Relaxed point defects in In2Se3 (R3m)

Each is one defect in a periodic cell, named by the atoms that it adds and removes. Nearby atoms may have rearranged, and its site needn't be the most stable one. Unless it was free, the lattice is the bulk crystal's, which may come from another functional.

One Se vacancy (In20Se29, charge +2), relaxed in r2SCAN+rVV10:
49
Lattice="10.0973 -3.4978 0 -4.0389 2.3319 -9.66 0 13.9913 0" pbc="T T T"
Se -3.995 9.34 -9.57
Se 0.023 9.276 -9.58
Se 4.133 9.275 -9.566
Se -1.976 12.766 -9.556
Se 2.133 12.833 -9.581
Se -3.977 16.281 -9.565
Se 0.068 2.339 -9.504
Se 4.039 2.258 -9.522
Se -1.93 5.767 -9.55
Se 2.082 5.789 -9.498
In 6.117 3.471 -8.483
In 2.087 10.452 -8.48
In 0.056 13.95 -8.446
In 4.143 -0.06 -8.294
In -1.994 3.453 -8.327
In 2.089 3.477 -8.257
In 0.073 6.97 -8.306
In 4.099 6.958 -8.299
In -1.951 10.443 -8.31
In 6.131 10.461 -8.345
Se 6.007 3.696 -5.935
Se 1.79 10.348 -5.932
Se 0.187 13.852 -5.893
Se -0.067 6.944 -5.759
Se -2.077 10.507 -5.758
Se 6.027 10.515 -5.773
Se 4.101 -0.056 -5.703
Se -2.084 3.474 -5.749
Se 1.987 3.461 -5.709
Se 3.977 6.999 -5.744
In 6.039 1.526 -4.482
In 3.688 11.499 -4.524
In -1.755 15.011 -4.539
In -0.024 4.7 -4.095
In 3.964 4.732 -4.094
In 8.06 4.723 -4.137
In 1.966 8.149 -4.131
In 6.001 8.185 -4.122
In -0.1 11.681 -4.073
In 2.013 1.233 -4.028
Se -0.139 2.343 -2.819
Se 7.968 2.341 -2.831
Se 4.099 2.35 -2.804
Se 6.029 5.878 -2.776
Se -0.026 9.376 -2.772
Se 4 9.482 -2.841
Se 8.013 9.49 -2.827
Se 2.049 12.837 -2.842
Se 1.966 5.884 -2.721

One Se vacancy (In20Se29, charge -2), relaxed in r2SCAN+rVV10:
49
Lattice="10.0973 -3.4978 0 -4.0389 2.3319 -9.66 0 13.9913 0" pbc="T T T"
Se 3.931 2.477 -9.562
Se -3.937 9.346 -9.551
Se -2.066 5.659 -9.489
Se 2.078 5.861 -9.538
Se 0.157 9.272 -9.523
Se 4.307 9.412 -9.502
Se -1.767 12.699 -9.531
Se 2.343 12.888 -9.46
Se -0.201 2.369 -9.41
In 6.468 10.804 -8.479
In 4.521 0.156 -8.352
In -2.74 3.09 -8.396
In 6.061 3.485 -8.41
In -0.034 6.889 -8.395
In 4.145 7.055 -8.369
In 2.224 10.508 -8.38
In 0.213 13.989 -8.373
In 1.887 3.523 -8.339
In -1.864 10.433 -8.331
Se -2.122 3.451 -5.855
Se 6.018 10.401 -5.852
Se 3.897 0.017 -5.773
Se 1.956 3.478 -5.787
Se 5.994 3.464 -5.849
Se -0.026 6.949 -5.843
Se 4.026 6.953 -5.824
Se -2.055 10.441 -5.799
Se 1.986 10.458 -5.835
Se -0.031 13.949 -5.813
In 7.947 -2.298 -4.254
In 5.977 1.114 -4.23
In -0.041 4.666 -4.187
In 4.01 4.668 -4.183
In 8.043 4.662 -4.21
In 2.009 8.182 -4.206
In 6.039 8.226 -4.153
In -0.035 11.691 -4.176
In 4.02 11.682 -4.222
In 1.957 1.159 -4.097
Se 8.026 2.361 -2.872
Se -0.02 9.352 -2.854
Se 5.98 -1.149 -2.788
Se -0.099 2.351 -2.816
Se 4.017 2.382 -2.795
Se 1.992 5.877 -2.837
Se 6.046 5.882 -2.845
Se 4.01 9.36 -2.828
Se 8.082 9.403 -2.81
Se 1.972 12.804 -2.776

One Se vacancy (In20Se29, charge +1, atomic moments summing to 0.6 μB), loosely relaxed in r2SCAN+rVV10:
49
Lattice="10.0973 -3.4978 0 -4.0389 2.3319 -9.66 0 13.9913 0" pbc="T T T"
Se 0.118 2.301 -9.586
Se -1.962 5.828 -9.568
Se 0.014 9.291 -9.586
Se 4.116 9.284 -9.591
Se 2.1 12.827 -9.599
Se -3.962 2.313 -9.539
Se 4.074 2.28 -9.518
Se 2.07 5.792 -9.512
Se 6.103 5.831 -9.541
Se -1.969 12.782 -9.548
In 2.08 10.462 -8.481
In -1.908 3.484 -8.36
In 6.119 3.473 -8.389
In 6.117 10.472 -8.356
In 0.059 13.963 -8.418
In 4.117 -0.057 -8.303
In 2.087 3.465 -8.288
In 0.054 6.978 -8.325
In 4.087 6.971 -8.323
In -1.959 10.458 -8.312
Se 1.787 10.343 -5.932
Se 0.154 13.871 -5.861
Se -2.112 3.452 -5.781
Se 6.008 3.597 -5.836
Se -0.084 6.936 -5.78
Se 3.977 6.998 -5.774
Se -2.078 10.511 -5.763
Se 6.017 10.509 -5.792
Se 4.104 -0.081 -5.73
Se 1.98 3.453 -5.743
In -1.793 1.069 -4.454
In 3.707 11.506 -4.535
In 6.068 1.396 -4.29
In 1.96 8.138 -4.156
In 2.046 1.209 -4.066
In -0.059 4.672 -4.136
In 3.965 4.722 -4.112
In 8.054 4.726 -4.136
In 5.999 8.201 -4.149
In -0.094 11.69 -4.08
Se 3.987 9.467 -2.861
Se -0.064 2.35 -2.806
Se 4.041 2.389 -2.765
Se 8.06 2.405 -2.77
Se 1.957 5.877 -2.767
Se 6.018 5.896 -2.791
Se -0.018 9.384 -2.787
Se 8.012 9.463 -2.814
Se 2.052 12.828 -2.842

One Se vacancy (In20Se29, charge -1, atomic moments summing to 0.6 μB), relaxed in r2SCAN+rVV10:
49
Lattice="10.0973 -3.4978 0 -4.0389 2.3319 -9.66 0 13.9913 0" pbc="T T T"
Se -3.953 9.334 -9.568
Se -1.812 12.78 -9.566
Se -0.182 2.35 -9.455
Se 3.976 2.369 -9.534
Se -2.075 5.651 -9.49
Se 2.077 5.837 -9.537
Se 0.113 9.269 -9.536
Se 4.278 9.413 -9.522
Se 2.31 12.848 -9.507
In 4.473 0.021 -8.361
In -2.607 3.146 -8.379
In 6.063 3.489 -8.388
In -0.027 6.883 -8.377
In 4.142 7.044 -8.367
In -1.902 10.475 -8.359
In 2.181 10.479 -8.382
In 6.379 10.76 -8.41
In 0.214 13.983 -8.372
In 1.915 3.491 -8.339
Se 3.961 0.018 -5.803
Se -2.094 3.461 -5.83
Se 1.955 3.477 -5.787
Se 6.01 3.476 -5.832
Se -0.025 6.95 -5.825
Se 4.027 6.962 -5.819
Se 6.012 10.45 -5.836
Se -2.057 10.456 -5.817
Se 1.994 10.468 -5.839
Se -0.036 13.963 -5.823
In 7.959 -2.276 -4.216
In 6.002 1.139 -4.205
In -0.03 4.681 -4.155
In 4.014 4.667 -4.188
In 8.051 4.666 -4.201
In 2.01 8.19 -4.205
In 6.047 8.201 -4.155
In -0.038 11.689 -4.206
In 4.005 11.707 -4.211
In 1.943 1.183 -4.121
Se -0.018 9.366 -2.859
Se 5.976 -1.129 -2.782
Se -0.091 2.357 -2.8
Se 4.002 2.373 -2.808
Se 8.033 2.365 -2.842
Se 2.006 5.884 -2.831
Se 6.047 5.876 -2.838
Se 4.023 9.376 -2.835
Se 8.082 9.403 -2.827
Se 1.965 12.831 -2.814

One Se vacancy (In20Se29, charge -3, atomic moments summing to 0.6 μB), relaxed in r2SCAN+rVV10:
49
Lattice="10.0973 -3.4978 0 -4.0389 2.3319 -9.66 0 13.9913 0" pbc="T T T"
Se 4.015 2.379 -9.542
Se -1.978 5.777 -9.543
Se 2.076 5.793 -9.515
Se -3.963 9.328 -9.53
Se 0.109 9.298 -9.527
Se 4.168 9.319 -9.546
Se -1.92 12.761 -9.47
Se 2.21 12.876 -9.464
Se -0.063 2.347 -9.426
In 6.219 11.001 -8.606
In -2.556 3.222 -8.481
In 4.584 -0.078 -8.377
In 6.093 3.449 -8.41
In 0.025 6.934 -8.38
In 4.108 7.023 -8.37
In 2.171 10.511 -8.398
In 0.113 13.963 -8.361
In 2.004 3.442 -8.312
In -1.912 10.474 -8.336
Se 6.03 10.44 -5.878
Se 3.91 0.024 -5.76
Se -2.051 3.482 -5.833
Se 1.971 3.464 -5.76
Se 6.008 3.462 -5.849
Se -0.033 6.948 -5.831
Se 4.021 6.951 -5.824
Se -2.061 10.452 -5.791
Se 1.977 10.468 -5.844
Se -0.013 13.955 -5.791
In 7.973 -2.306 -4.267
In 6.006 1.113 -4.237
In -0.068 4.642 -4.152
In 3.999 4.664 -4.183
In 8.031 4.668 -4.208
In 1.995 8.189 -4.224
In 6.027 8.262 -4.163
In -0.034 11.7 -4.157
In 4.056 11.684 -4.247
In 2.002 1.145 -4.054
Se 6.024 5.894 -2.863
Se -0.032 9.355 -2.852
Se 6.02 -1.147 -2.794
Se -0.066 2.321 -2.779
Se 4.053 2.389 -2.772
Se 8.021 2.379 -2.835
Se 1.977 5.885 -2.848
Se 3.983 9.365 -2.829
Se 8.074 9.4 -2.789
Se 1.995 12.783 -2.754

One In vacancy (In19Se30, charge -3), loosely relaxed in r2SCAN+rVV10:
49
Lattice="10.0973 -3.4978 0 -4.0389 2.3319 -9.66 0 13.9913 0" pbc="T T T"
Se 4.086 2.303 -9.506
Se -3.861 2.381 -9.477
Se -1.95 5.66 -9.526
Se 2.073 5.789 -9.517
Se -3.976 9.287 -9.534
Se 0.059 9.283 -9.535
Se 4.094 9.297 -9.531
Se -1.961 12.81 -9.51
Se 2.058 12.811 -9.511
Se -0.17 2.437 -9.319
In 4.207 -0.088 -8.387
In 1.974 3.387 -8.383
In 6.235 3.365 -8.395
In -0.051 6.87 -8.391
In 4.1 6.949 -8.359
In -1.955 10.471 -8.364
In 2.073 10.474 -8.354
In 6.125 10.602 -8.391
In 0.062 14.105 -8.367
Se 3.982 -0.04 -5.823
Se -2.064 3.499 -5.826
Se 2.005 3.476 -5.813
Se 6.017 3.486 -5.843
Se -0.038 6.99 -5.832
Se 4.006 6.966 -5.819
Se -2.058 10.467 -5.823
Se 1.962 10.468 -5.813
Se 6.001 10.471 -5.838
Se -0.028 13.962 -5.802
In 8.04 -2.165 -4.205
In 6.14 1.122 -4.23
In 1.995 1.212 -4.163
In -0.15 4.622 -4.235
In 3.983 4.657 -4.185
In 8.019 4.664 -4.211
In 1.949 8.177 -4.193
In 6.022 8.228 -4.199
In -0.053 11.737 -4.163
In 4.012 11.706 -4.181
Se 1.946 5.865 -2.879
Se 6.012 5.899 -2.862
Se 8.018 9.429 -2.853
Se 5.991 -1.147 -2.763
Se 4.079 2.342 -2.849
Se 0.006 2.371 -2.764
Se 8.055 2.424 -2.766
Se -0.064 9.398 -2.846
Se 3.974 9.367 -2.844
Se 1.991 12.875 -2.816

One In vacancy (In19Se30, charge -2, atomic moments summing to 0.6 μB), relaxed in r2SCAN+rVV10:
49
Lattice="10.0973 -3.4978 0 -4.0389 2.3319 -9.66 0 13.9913 0" pbc="T T T"
Se 0.068 9.266 -9.551
Se 4.142 2.276 -9.509
Se 2.098 5.787 -9.545
Se -3.942 9.235 -9.526
Se 4.124 9.273 -9.529
Se -1.962 12.79 -9.513
Se 2.116 12.792 -9.503
Se -3.774 2.364 -9.406
Se -1.889 5.498 -9.338
In 4.257 -0.103 -8.361
In 6.269 3.333 -8.37
In 2.019 3.388 -8.426
In 0.006 6.881 -8.376
In 4.131 6.917 -8.358
In 2.095 10.442 -8.36
In -1.935 10.451 -8.356
In 6.134 10.566 -8.362
In 0.08 14.06 -8.405
Se 1.935 3.486 -5.866
Se 3.963 -0.019 -5.803
Se -2.175 3.508 -5.77
Se 5.994 3.528 -5.824
Se -0.054 7.006 -5.812
Se 3.983 6.987 -5.816
Se -2.081 10.488 -5.815
Se 1.94 10.464 -5.818
Se 5.981 10.486 -5.799
Se -0.064 13.998 -5.845
In 8.043 -2.2 -4.186
In 1.963 1.23 -4.198
In 6.071 1.226 -4.192
In -0.182 4.659 -4.244
In 3.965 4.702 -4.207
In 8.009 4.706 -4.185
In 1.93 8.186 -4.164
In 5.995 8.244 -4.178
In -0.074 11.733 -4.193
In 3.956 11.711 -4.192
Se 1.928 5.852 -2.873
Se 5.962 -1.09 -2.759
Se -0.013 2.4 -2.788
Se 4.01 2.394 -2.85
Se 8.037 2.452 -2.757
Se 5.993 5.924 -2.845
Se -0.07 9.421 -2.826
Se 3.956 9.391 -2.823
Se 8.023 9.441 -2.844
Se 1.947 12.899 -2.842
Se 4.101 -0.038 -0.031

One interstitial Se atom (In20Se31, charge -2), loosely relaxed in r2SCAN+rVV10:
51
Lattice="10.0973 -3.4978 0 -4.0389 2.3319 -9.66 0 13.9913 0" pbc="T T T"
Se -3.874 2.275 -9.615
Se 0.111 9.224 -9.643
Se -1.846 12.675 -9.603
Se 2.133 12.773 -9.596
Se 0.157 2.229 -9.499
Se 2.143 5.708 -9.484
Se -1.922 5.755 -9.488
Se -3.884 9.197 -9.466
Se 4.173 2.15 -9.376
In 4.192 6.916 -8.354
In 6.124 10.41 -8.375
In -1.888 3.385 -8.342
In 2.168 3.378 -8.257
In 0.133 6.962 -8.332
In -1.804 10.389 -8.281
In 2.241 10.426 -8.336
In 0.109 13.838 -8.326
In 6.179 3.382 -8.216
In 4.169 -0.286 -8.115
Se 4.214 11.422 -6.741
Se 7.126 9.879 -6.078
Se 1.168 9.944 -6.048
Se -2.058 3.4 -5.806
Se -0.108 6.787 -5.8
Se 4.003 6.964 -5.821
Se 0.372 13.938 -5.787
Se 2.022 3.524 -5.724
Se 6.084 3.518 -5.676
Se -2.172 10.265 -5.733
Se 4.097 0.513 -5.587
In 8.184 -2.391 -4.279
In -0.006 4.651 -4.191
In 2.024 8.192 -4.22
In 6.069 8.232 -4.198
In -0.012 11.641 -4.238
In 4.054 4.731 -4.103
In 8.134 4.681 -4.072
In 4.087 11.966 -4.15
In 2.095 1.291 -3.95
In 6.094 1.291 -3.987
Se 4.068 9.486 -3.03
Se 6.189 -1.14 -2.844
Se -0.032 2.391 -2.779
Se 2.008 5.907 -2.819
Se 6.061 5.937 -2.766
Se 8.17 9.347 -2.795
Se 0.059 9.364 -2.764
Se 2.026 12.836 -2.791
Se 8.154 2.382 -2.711
Se 4.077 2.5 -2.58
Se 8.198 6.822 -0.023

One interstitial Se atom (In20Se31, charge -1, atomic moments summing to 0.7 μB), relaxed in r2SCAN+rVV10:
51
Lattice="10.0973 -3.4978 0 -4.0389 2.3319 -9.66 0 13.9913 0" pbc="T T T"
Se -3.876 2.268 -9.559
Se -1.783 12.642 -9.629
Se 0.151 2.218 -9.481
Se -1.91 5.716 -9.49
Se 2.167 5.663 -9.511
Se -3.886 9.165 -9.505
Se 2.169 12.749 -9.541
Se 4.181 2.046 -9.333
In 6.216 10.336 -8.537
In 0.153 6.893 -8.356
In 4.199 6.895 -8.387
In 2.18 10.343 -8.439
In 2.209 3.333 -8.267
In 6.162 3.338 -8.254
In -1.864 3.375 -8.29
In -1.822 10.336 -8.327
In 0.14 13.843 -8.301
In 4.198 -0.483 -8.003
Se 4.224 11.071 -6.618
Se 1.253 10.12 -6.034
Se 6.916 10.137 -6.029
Se 4.02 6.994 -5.851
Se -2.041 3.456 -5.753
Se -0.068 6.872 -5.817
Se -2.129 10.392 -5.781
Se 0.235 13.979 -5.755
Se 2.011 3.516 -5.73
Se 6.088 3.522 -5.707
Se 4.087 0.384 -5.58
In 2.021 8.23 -4.26
In 0.008 4.713 -4.178
In 6.06 8.231 -4.216
In -0.032 11.71 -4.178
In 8.192 -2.279 -4.143
In 4.046 4.74 -4.147
In 8.112 4.721 -4.139
In 4.08 11.963 -4.083
In 2.064 1.305 -3.971
In 6.105 1.311 -3.984
Se 4.068 9.475 -3.004
Se 6.166 -1.092 -2.772
Se 2.03 5.95 -2.846
Se 6.064 5.941 -2.807
Se 0.044 9.394 -2.808
Se 8.112 9.396 -2.787
Se 2.001 12.879 -2.763
Se 8.159 2.435 -2.729
Se 0.005 2.453 -2.727
Se 4.075 2.497 -2.632
Se 8.207 6.805 -0.083
Se 4.138 6.832 -0.013

One interstitial In atom (In21Se30, charge +3), loosely relaxed in r2SCAN+rVV10:
51
Lattice="10.0973 -3.4978 0 -4.0389 2.3319 -9.66 0 13.9913 0" pbc="T T T"
Se 0.095 2.238 -9.618
Se -3.99 9.303 -9.624
Se 4.106 9.287 -9.629
Se -1.938 12.795 -9.553
Se 2.064 12.79 -9.574
Se 0.047 9.311 -8.812
In 4.137 -0.004 -8.465
In -1.932 3.415 -8.488
In 2.119 3.421 -8.443
In 6.14 3.457 -8.427
In 0.079 6.67 -8.364
In 4.051 6.944 -8.43
In 6.13 10.493 -8.414
In 0.088 13.952 -8.291
In -2.246 10.595 -8.222
In 2.364 10.59 -8.233
Se 3.957 0.141 -5.916
Se -2.257 3.386 -5.944
Se 1.905 3.465 -5.89
Se 6.076 3.485 -5.871
Se 4.024 6.987 -5.871
Se 5.986 10.488 -5.853
Se 0.066 6.826 -5.825
Se -1.995 10.459 -5.72
Se 2.031 10.556 -5.721
Se -0.073 13.934 -5.747
In -0.32 4.502 -4.491
In 3.972 4.637 -4.418
In 8.193 4.572 -4.38
In 4.011 11.924 -4.406
In 2.012 8.246 -4.273
In 6.114 8.213 -4.302
In 8.023 -2.321 -4.18
In 1.927 1.212 -4.178
In 5.959 1.243 -4.152
In -0.02 11.766 -3.954
Se 5.985 -1.112 -2.879
Se 8.062 2.385 -2.893
Se -0.064 2.458 -2.862
Se 3.955 2.456 -2.875
Se 2.029 5.924 -2.862
Se 5.999 5.874 -2.894
Se -0.033 9.336 -2.863
Se 4.057 9.34 -2.813
Se 7.984 9.406 -2.762
Se 2.07 12.909 -2.786
In 4.029 7.008 -1.699
Se 8.172 -0.017 -0.014
Se 2.076 3.449 -0.009
Se 6.133 3.424 -0.04
Se 0.054 13.95 -0.013

One interstitial In atom (In21Se30, charge +1), relaxed in r2SCAN+rVV10:
51
Lattice="10.0973 -3.4978 0 -4.0389 2.3319 -9.66 0 13.9913 0" pbc="T T T"
Se -1.963 5.792 -9.569
Se 2.083 5.756 -9.611
Se 6.048 5.774 -9.581
Se 2.163 12.797 -9.614
Se 0.044 2.325 -9.546
Se 4.099 2.29 -9.539
Se -1.965 12.806 -9.398
Se 6.184 -1.154 -9.256
Se 4.109 9.263 -9.268
In 0.089 6.933 -8.407
In -1.959 10.357 -8.44
In 1.975 10.473 -8.406
In 0.17 13.963 -8.39
In 4.076 0.005 -8.26
In 2.089 3.452 -8.343
In 6.139 3.451 -8.346
In 4.05 6.849 -8.269
In -1.844 3.547 -8.209
In 6.171 10.46 -8.056
Se -0.098 6.968 -5.871
Se -2.257 10.474 -5.921
Se 1.99 10.513 -5.877
Se -0.105 14.116 -5.867
Se 5.889 3.477 -5.807
Se 1.917 3.569 -5.799
Se 3.961 0.027 -5.73
Se -2.119 3.542 -5.68
Se 3.946 6.944 -5.716
Se 5.963 10.521 -5.567
In -0.134 11.679 -4.716
In 7.899 4.672 -4.351
In 1.92 1.321 -4.253
In 1.922 8.185 -4.264
In 5.959 1.275 -4.069
In -0.125 4.74 -4.106
In 3.969 11.76 -4.068
In 7.985 -2.162 -4.018
In 3.913 4.748 -4.029
In 5.846 8.208 -4.047
Se -0.143 9.38 -3.047
Se 8.037 9.378 -2.933
Se 1.909 12.976 -2.919
Se 3.916 2.429 -2.759
Se 7.982 2.484 -2.789
Se 6.025 5.902 -2.788
Se 1.879 5.954 -2.768
Se 3.835 9.432 -2.752
Se 5.954 -1.025 -2.685
Se -0.043 2.421 -2.749
In -0.05 11.64 -1.512
Se 4.09 6.92 -0.008

One interstitial In atom (In21Se30, charge +2, atomic moments summing to 0.7 μB), relaxed in r2SCAN+rVV10:
51
Lattice="10.0973 -3.4978 0 -4.0389 2.3319 -9.66 0 13.9913 0" pbc="T T T"
Se 0.037 2.351 -9.583
Se 2.087 5.795 -9.583
Se 6.06 5.761 -9.626
Se 2.117 12.811 -9.619
Se 4.096 2.27 -9.536
Se -1.957 5.785 -9.548
Se -2.017 12.823 -9.415
Se 4.17 9.31 -9.287
Se 6.135 -1.223 -9.235
In -1.97 10.35 -8.468
In 6.132 3.444 -8.354
In 2.091 3.466 -8.358
In 0.083 6.954 -8.37
In 1.994 10.492 -8.418
In 0.129 14.01 -8.419
In 4.099 6.86 -8.293
In 4.028 -0.008 -8.245
In -1.858 3.524 -8.222
In 6.185 10.441 -7.961
Se -2.256 10.466 -5.94
Se 2.034 10.492 -5.883
Se -0.11 14.106 -5.888
Se 5.878 3.471 -5.814
Se 1.902 3.576 -5.811
Se -0.105 6.999 -5.826
Se 3.952 -0.006 -5.705
Se -2.13 3.529 -5.69
Se 3.951 6.958 -5.74
Se 5.995 10.499 -5.484
In -0.124 11.663 -4.78
In 1.926 1.336 -4.269
In 7.875 4.667 -4.349
In 1.942 8.186 -4.25
In 5.958 1.273 -4.068
In -0.129 4.746 -4.107
In 3.91 4.737 -4.064
In 8.003 -2.145 -3.995
In 5.838 8.177 -4.032
In 3.979 11.741 -4.029
Se -0.135 9.443 -3.044
Se 8.07 9.355 -2.927
Se 1.882 12.956 -2.924
Se 3.91 2.427 -2.769
Se 7.982 2.487 -2.788
Se 6.021 5.888 -2.783
Se 1.892 5.952 -2.777
Se 5.959 -1.02 -2.67
Se -0.026 2.419 -2.746
Se 3.84 9.416 -2.724
In -0.046 11.673 -1.556
Se 4.108 6.927 -0.004

Se in place of one In atom (In19Se31, charge +3), relaxed in r2SCAN+rVV10:
50
Lattice="10.0973 -3.4978 0 -4.0389 2.3319 -9.66 0 13.9913 0" pbc="T T T"
Se 4.042 2.305 -9.626
Se 2.016 5.775 -9.614
Se 3.996 9.238 -9.581
Se -1.978 12.779 -9.579
Se -0.061 2.365 -9.473
Se -3.928 9.232 -9.538
Se -0.024 9.257 -9.505
Se 1.883 12.813 -9.533
Se -1.948 5.646 -9.437
In 4.013 -0.074 -8.504
In 4.093 6.886 -8.454
In 6.038 10.44 -8.5
In 2.007 10.447 -8.364
In 6.04 3.402 -8.327
In 2.099 3.495 -8.323
In 0.12 6.951 -8.255
In -1.982 10.484 -8.266
Se -2.017 3.436 -8.223
In -0.074 13.964 -8.24
Se -1.873 3.531 -5.966
Se 4.078 -0.013 -5.939
Se 3.782 6.83 -5.911
Se 6.13 10.482 -5.89
Se 1.949 3.479 -5.785
Se 6.048 3.504 -5.787
Se 1.994 10.442 -5.807
Se -0.057 7.022 -5.713
Se -2.034 10.559 -5.684
Se -0.064 13.958 -5.667
In 5.736 8.024 -4.61
In 4.061 11.682 -4.36
In 2.025 1.217 -4.211
In 5.957 1.315 -4.173
In 4.025 4.668 -4.136
In 8.035 4.751 -4.061
In 0.089 4.859 -4.05
In 1.991 8.251 -4.054
In 0.142 11.677 -4.083
In 8.148 -2.35 -4.015
Se 6.075 -1.063 -2.968
Se 4.171 9.399 -2.926
Se 2.159 12.91 -2.854
Se 3.982 2.383 -2.772
Se 8.035 2.392 -2.818
Se 0.012 2.502 -2.844
Se 6.008 6.009 -2.85
Se 2.09 5.923 -2.707
Se -0.014 9.419 -2.707
Se 8.335 9.501 -2.265
Se 9.82 10.308 -0.498

Se in place of one In atom (In19Se31, charge +1), loosely relaxed in r2SCAN+rVV10:
50
Lattice="10.0973 -3.4978 0 -4.0389 2.3319 -9.66 0 13.9913 0" pbc="T T T"
Se -3.962 2.309 -9.571
Se 0.068 2.296 -9.561
Se 4.106 2.292 -9.556
Se 2.052 5.8 -9.564
Se -3.992 9.289 -9.557
Se 0.056 9.305 -9.553
Se 4.084 9.3 -9.57
Se -1.952 12.805 -9.575
Se 2.088 12.786 -9.567
Se -1.967 5.8 -9.527
In 4.112 -0.048 -8.361
In 2.086 3.466 -8.361
In 4.094 6.967 -8.363
In -1.965 10.465 -8.357
In 6.121 10.46 -8.378
In 0.08 13.95 -8.358
In -1.939 3.456 -8.343
In 6.111 3.464 -8.33
In 0.056 6.978 -8.336
In 2.083 10.462 -8.338
Se 4.023 -0.044 -5.814
Se -2.035 3.458 -5.79
Se 1.97 3.536 -5.821
Se 6.015 3.483 -5.783
Se -0.052 7.008 -5.793
Se 3.985 7 -5.814
Se 6.028 10.447 -5.831
Se -2.08 10.469 -5.806
Se 1.98 10.483 -5.788
Se -0.05 13.958 -5.811
In 8.028 -2.343 -4.213
In 6.023 1.176 -4.221
In -0.035 4.728 -4.203
In 3.963 4.714 -4.234
In 1.971 8.205 -4.15
In 6.006 8.182 -4.159
In -0.066 11.69 -4.219
In 4.049 11.683 -4.225
Se 1.975 1.194 -4.144
In 8.04 4.698 -4.148
Se 6.063 -1.115 -2.833
Se 0.096 2.31 -2.844
Se 3.871 2.307 -2.842
Se 8.019 2.349 -2.809
Se 5.98 5.842 -2.821
Se 1.974 5.876 -2.817
Se -0.032 9.421 -2.803
Se 3.994 9.412 -2.809
Se 8.045 9.373 -2.817
Se 2.006 13.001 -2.844

Se in place of one In atom (In19Se31, charge +2, atomic moments summing to 0.7 μB), loosely relaxed in r2SCAN+rVV10:
50
Lattice="10.0973 -3.4978 0 -4.0389 2.3319 -9.66 0 13.9913 0" pbc="T T T"
Se 4.031 2.319 -9.617
Se -1.993 5.789 -9.646
Se 1.999 5.776 -9.626
Se -3.957 9.283 -9.579
Se 4.022 9.277 -9.568
Se -0.004 9.313 -9.539
Se -1.959 12.796 -9.543
Se 1.923 12.824 -9.491
Se -0.084 2.31 -9.364
In 4.067 -0.048 -8.477
In 4.07 6.908 -8.482
In 6.071 10.474 -8.452
In 6.095 3.428 -8.403
In 0.006 6.952 -8.377
In 2.088 3.506 -8.323
In 2.023 10.446 -8.349
In -1.994 10.474 -8.289
In -0.041 13.915 -8.161
Se -1.934 3.426 -8.142
Se 4.064 -0.032 -5.912
Se 3.772 6.833 -5.942
Se 6.132 10.467 -5.855
Se -1.938 3.4 -5.799
Se 1.949 3.448 -5.784
Se 6.015 3.486 -5.847
Se -0.075 7.018 -5.817
Se 1.985 10.47 -5.794
Se -2.039 10.552 -5.714
Se -0.072 13.947 -5.59
In 5.728 8.01 -4.623
In 4.082 11.66 -4.326
In 5.991 1.262 -4.22
In 4.004 4.654 -4.162
In 8.017 4.717 -4.167
In 0.039 4.815 -4.17
In 2.03 1.21 -4.141
In 1.969 8.249 -4.12
In 0.135 11.706 -4.005
In 8.16 -2.287 -3.919
Se 6.041 -1.078 -2.887
Se 8.037 2.39 -2.859
Se 6.011 5.981 -2.892
Se 4.149 9.369 -2.926
Se 4.027 2.378 -2.786
Se 0.06 2.523 -2.778
Se 2.044 5.931 -2.794
Se -0.041 9.4 -2.754
Se 2.191 12.893 -2.804
Se 8.369 9.535 -2.211
Se 9.9 10.338 -0.424

In in place of one Se atom (In21Se29, charge +1), relaxed in r2SCAN+rVV10:
50
Lattice="10.0973 -3.4978 0 -4.0389 2.3319 -9.66 0 13.9913 0" pbc="T T T"
Se 4.081 9.264 -9.657
Se -1.741 12.794 -9.651
Se -4.002 9.364 -9.601
Se 0.086 9.351 -9.586
Se 1.967 5.778 -9.517
Se 3.895 2.413 -9.357
Se -2.104 5.871 -9.448
Se 2.408 12.949 -9.389
Se -0.352 2.422 -9.306
In 6.209 10.599 -8.747
In -0.022 7.019 -8.375
In 4.044 6.98 -8.433
In -1.953 10.518 -8.432
In 2.15 10.527 -8.437
In 5.988 3.614 -8.283
In 0.192 14.019 -8.346
In 4.58 0.135 -8.165
In 1.789 3.504 -8.205
In -2.563 3.591 -8.127
Se 6.113 10.501 -6.091
Se 3.88 6.848 -5.893
Se -2.08 10.44 -5.88
Se 2.051 10.443 -5.878
Se -0.061 7.107 -5.816
Se 0.014 13.991 -5.78
Se 6.005 3.426 -5.73
Se 4 0.014 -5.649
Se -1.995 3.518 -5.579
Se 1.897 3.471 -5.627
In 5.887 8.067 -4.546
In -0.002 11.62 -4.396
In 4.18 11.596 -4.415
In 8.029 -2.325 -4.176
In -0.024 4.909 -4.22
In 2.001 8.199 -4.156
In 2.017 1.16 -4.06
In 4.041 4.611 -4.092
In 8.003 4.655 -4.111
In 6.024 1.098 -3.96
Se 4.137 9.349 -2.969
Se 6.025 5.951 -2.867
Se 8.053 9.291 -2.931
Se -0.017 9.414 -2.864
Se 2.005 5.881 -2.781
Se 2 12.756 -2.843
Se 5.997 -1.278 -2.748
Se 3.999 2.35 -2.666
Se 8.072 2.361 -2.701
Se -0.047 2.055 -2.51
In -0.05 13.608 -1.309
